Relaxed structures: F-43m AlAs(100) on Pnma SrSnO3(010)

2 cells of AlAs(100) on 1 of SrSnO3(010), with [001] along [001]; the film is strained by +0.9% and +0.9% in the plane and −0.9% along its normal. The learned potential PET-MAD placed the film on the substrate, for up to three pairs of terminations. DFT then relaxed up to 6 Å on each side of the interface, with the rest of the substrate held and the rest of the film rigid, and the same atoms of each slab alone.

The interface (14 Al, 14 As, 30 O, 10 Sn and 10 Sr atoms), relaxed in r2SCAN+rVV10:
78
Lattice="5.7181 0 0 0 5.7189 0 0 0 51.2" pbc="T T F"
O 0.296 0.087 6.762
O 2.564 2.946 6.763
Sr 0.093 2.667 6.938
Sr 2.773 5.524 6.938
O 4.036 1.17 8.562
O 4.541 4.031 8.559
Sn 2.87 2.846 8.776
Sn 5.71 5.705 8.775
O 1.186 1.665 9.055
O 1.673 4.523 9.053
Sr 2.837 0.162 10.833
O 3.232 2.777 10.805
Sr 0.024 3.024 10.832
O 5.347 5.635 10.804
O 1.242 1.615 12.544
O 1.617 4.475 12.544
Sn 0 0 12.826
Sn 2.859 2.859 12.826
O 4.101 1.244 13.108
O 4.476 4.103 13.108
O 0.38 0.071 14.847
Sr 5.689 2.712 14.847
O 2.479 2.93 14.847
Sr 2.888 5.571 14.847
O 4.101 1.244 16.585
O 4.476 4.103 16.585
Sn 0 0 16.867
Sn 2.859 2.859 16.867
O 1.242 1.615 17.149
O 1.617 4.475 17.149
Sr 2.83 0.148 18.887
O 3.24 2.789 18.887
Sr 0.029 3.007 18.887
O 5.338 5.648 18.887
O 1.578 4.46 20.647
O 1.258 1.61 20.735
Sn 5.698 0.02 20.912
Sn 2.859 2.878 20.91
O 4.418 4.168 21.01
O 4.133 1.296 21.177
Sr 5.571 2.94 22.875
O 0.2 5.505 22.949
Sr 2.845 5.608 22.853
O 2.796 3.024 22.964
O 1.041 1.799 24.571
Sn 0.173 0.08 25.012
O 3.851 0.952 24.956
Sn 2.743 2.701 25.028
O 4.469 4.13 24.966
O 1.935 4.77 25.117
Al 3.455 5.165 26.096
As 5.364 0.259 27.558
As 2.649 3.218 27.574
Al 4.025 1.763 28.923
Al 1.027 4.483 28.884
As 2.559 0.225 30.245
As 5.431 3.094 30.398
Al 1.168 1.637 31.724
Al 3.971 4.552 31.722
As 5.427 0.236 33.127
As 2.568 3.096 33.127
Al 3.998 1.666 34.531
Al 1.139 4.526 34.531
As 2.568 0.236 35.935
As 5.427 3.096 35.935
Al 1.139 1.666 37.339
Al 3.998 4.526 37.339
As 5.427 0.236 38.743
As 2.568 3.096 38.743
Al 3.998 1.666 40.147
Al 1.139 4.526 40.147
As 2.559 0.222 41.543
As 5.438 3.108 41.548
Al 1.139 1.662 42.983
Al 3.994 4.525 42.987
Al 1.125 4.515 44.225
As 5.237 0.425 44.44
As 2.753 2.906 44.44

The strained slab of F-43m AlAs(100) alone (14 Al and 14 As atoms), relaxed in r2SCAN+rVV10:
28
Lattice="5.7181 0 0 0 5.7189 0 0 0 30.24" pbc="T T F"
As 5.618 0.428 6.594
As 2.381 2.909 6.595
Al 3.998 4.529 6.713
Al 4.002 1.67 8.074
Al 1.142 4.529 8.074
As 2.58 0.232 9.508
As 5.425 3.106 9.508
Al 1.143 1.667 10.903
Al 4.002 4.527 10.916
As 5.432 0.236 12.311
As 2.573 3.096 12.311
Al 4.003 1.666 13.715
Al 1.144 4.526 13.715
As 2.573 0.236 15.119
As 5.432 3.096 15.119
Al 1.144 1.666 16.523
Al 4.003 4.526 16.523
As 5.432 0.236 17.927
As 2.573 3.096 17.927
Al 4.003 1.666 19.331
Al 1.144 4.526 19.331
As 2.564 0.222 20.727
As 5.443 3.107 20.731
Al 1.144 1.662 22.167
Al 3.999 4.525 22.17
Al 1.13 4.514 23.409
As 5.242 0.424 23.624
As 2.758 2.906 23.623

The interface (14 Al, 14 As, 30 O, 10 Sn and 10 Sr atoms), relaxed in r2SCAN+rVV10:
78
Lattice="5.7181 0 0 0 5.7189 0 0 0 53.76" pbc="T T F"
O 0.296 0.087 7.319
O 2.564 2.946 7.32
Sr 0.093 2.667 7.495
Sr 2.773 5.524 7.495
O 4.036 1.17 9.119
O 4.541 4.031 9.116
Sn 2.87 2.846 9.333
Sn 5.71 5.705 9.332
O 1.186 1.665 9.612
O 1.673 4.523 9.61
Sr 2.837 0.162 11.39
O 3.232 2.777 11.362
Sr 0.024 3.024 11.389
O 5.347 5.635 11.361
O 1.242 1.615 13.101
O 1.617 4.475 13.101
Sn 0 0 13.383
Sn 2.859 2.859 13.383
O 4.101 1.244 13.666
O 4.476 4.103 13.666
O 0.38 0.071 15.404
Sr 5.689 2.712 15.404
O 2.479 2.93 15.404
Sr 2.888 5.571 15.404
O 4.101 1.244 17.142
O 4.476 4.103 17.142
Sn 0 0 17.424
Sn 2.859 2.859 17.424
O 1.242 1.615 17.706
O 1.617 4.475 17.706
Sr 2.83 0.148 19.444
O 3.24 2.789 19.444
Sr 0.029 3.007 19.444
O 5.338 5.648 19.444
O 1.263 1.595 21.147
O 1.578 4.445 21.158
Sn 2.849 2.861 21.448
Sn 0.019 0.013 21.471
O 4.425 4.167 21.739
O 4.158 1.296 21.752
Sr 5.67 2.792 23.352
O 0.467 0.012 23.526
O 2.431 2.881 23.452
Sr 2.961 5.578 23.496
O 4.429 1.436 25.027
O 4.354 4.138 25.096
Sn 2.841 2.703 25.502
Sn 0.052 0.102 25.597
O 1.989 5.37 25.893
As 4.441 4.331 27.139
O 0.839 1.25 27.446
Al 2.18 0.03 27.674
Al 5.582 2.438 28.249
As 3.753 1.241 29.319
As 1.108 4.209 29.384
Al 5.253 5.562 30.729
Al 2.466 2.727 30.793
As 0.981 1.287 32.141
As 3.881 4.149 32.189
Al 5.291 2.717 33.567
Al 2.432 5.577 33.567
As 3.862 1.288 34.971
As 1.003 4.147 34.971
Al 2.432 2.717 36.375
Al 5.291 5.577 36.375
As 1.003 1.288 37.779
As 3.862 4.147 37.779
Al 5.291 2.717 39.183
Al 2.432 5.577 39.183
As 3.862 1.288 40.587
As 1.003 4.147 40.587
Al 2.449 2.7 41.98
Al 5.275 5.594 41.988
As 1.006 1.29 43.4
As 3.86 4.142 43.398
Al 5.674 3.096 44.699
Al 2.057 5.197 44.695
As 0.967 4.188 46.485

The strained slab of F-43m AlAs(100) alone (14 Al and 14 As atoms), relaxed in r2SCAN+rVV10:
28
Lattice="5.7181 0 0 0 5.7189 0 0 0 33.6" pbc="T T F"
As 3.878 4.144 6.688
Al 4.919 3.099 8.457
Al 2.834 5.185 8.457
As 3.878 1.282 9.763
As 1.019 4.14 9.763
Al 2.432 2.695 11.187
Al 5.325 5.588 11.186
As 1.021 1.28 12.602
As 3.88 4.139 12.578
Al 5.309 2.709 13.99
Al 2.45 5.568 13.99
As 3.88 1.279 15.394
As 1.02 4.138 15.394
Al 2.45 2.709 16.798
Al 5.309 5.568 16.798
As 1.02 1.279 18.202
As 3.88 4.138 18.202
Al 5.309 2.709 19.606
Al 2.45 5.568 19.606
As 3.88 1.279 21.01
As 1.02 4.138 21.01
Al 2.467 2.692 22.403
Al 5.293 5.585 22.41
As 1.024 1.282 23.823
As 3.877 4.133 23.821
Al 5.691 3.087 25.122
Al 2.075 5.189 25.118
As 0.985 4.179 26.908

The interface (14 Al, 14 As, 30 O, 10 Sn and 10 Sr atoms), relaxed in r2SCAN+rVV10:
78
Lattice="5.7181 0 0 0 5.7189 0 0 0 51.2" pbc="T T F"
O 1.213 1.623 6.578
O 1.645 4.479 6.591
Sn 2.814 2.834 6.83
Sn 0.049 5.696 6.833
O 4.166 1.301 7.032
O 4.414 4.16 7.032
O 0.363 0.06 8.829
Sr 5.685 2.729 8.754
O 2.499 2.912 8.826
Sr 2.895 5.586 8.755
O 4.093 1.233 10.549
O 4.484 4.094 10.545
Sn 5.715 0 10.84
Sn 2.863 2.859 10.84
O 1.242 1.615 11.116
O 1.617 4.475 11.116
Sr 2.83 0.148 12.854
O 3.24 2.789 12.854
Sr 0.029 3.007 12.854
O 5.338 5.648 12.854
O 1.242 1.615 14.592
O 1.617 4.475 14.592
Sn 0 0 14.874
Sn 2.859 2.859 14.874
O 4.101 1.244 15.157
O 4.476 4.103 15.157
O 0.38 0.071 16.895
Sr 5.689 2.712 16.895
O 2.479 2.93 16.895
Sr 2.888 5.571 16.895
O 4.101 1.244 18.633
O 4.476 4.103 18.633
Sn 0 0 18.915
Sn 2.859 2.859 18.915
O 1.242 1.615 19.197
O 1.617 4.475 19.197
Sr 2.838 0.162 20.904
O 3.235 2.767 20.949
Sr 0.033 3.011 20.924
O 5.328 5.649 20.918
O 1.661 4.537 22.642
O 1.211 1.618 22.704
Sn 0.018 5.702 22.927
Sn 2.876 2.853 22.968
O 4.572 4.057 23.2
O 4.12 1.197 23.257
Sr 0.095 2.674 24.891
O 2.487 3.05 24.887
Sr 2.979 5.459 24.919
O 0.245 0.003 25.111
Al 0.333 5.505 26.866
As 2.047 1.205 27.684
As 4.599 3.805 27.656
Al 0.471 2.516 29.104
Al 3.287 5.344 29.131
As 4.756 1.062 30.504
As 1.889 3.91 30.545
Al 3.33 2.478 31.925
Al 0.458 5.354 31.924
As 1.893 1.058 33.328
As 4.752 3.918 33.328
Al 0.463 2.488 34.733
Al 3.322 5.347 34.733
As 4.752 1.058 36.137
As 1.893 3.918 36.137
Al 3.322 2.488 37.541
Al 0.463 5.347 37.541
As 1.893 1.058 38.945
As 4.752 3.918 38.945
Al 0.463 2.488 40.349
Al 3.322 5.347 40.349
As 4.742 1.044 41.745
As 1.904 3.929 41.749
Al 3.322 2.484 43.184
Al 0.46 5.347 43.188
Al 3.309 5.336 44.426
As 1.702 1.246 44.641
As 4.936 3.728 44.641
